Relaxed surfaces of MgO (Fm-3m)

Miller indices refer to the conventional cell with roughly a = 4.2 Å. A slab's termination, or an adsorbate's site, needn't be the most stable one. Unless it was free, the lattice is the bulk crystal's, which may come from another functional.

A (100) slab (7 Mg and 7 O atoms), relaxed in r2SCAN:
14
Lattice="2.9663 0 0 0 2.9663 0 0 0 26.905" pbc="T T F"
O 1.483 1.483 7.115
Mg 0 0 7.157
O 0 0 9.245
Mg 1.483 1.483 9.238
Mg 0 0 11.348
O 1.483 1.483 11.347
O 0 0 13.453
Mg 1.483 1.483 13.453
Mg 0 0 15.557
O 1.483 1.483 15.558
O 0 0 17.66
Mg 1.483 1.483 17.667
Mg 0 0 19.748
O 1.483 1.483 19.79
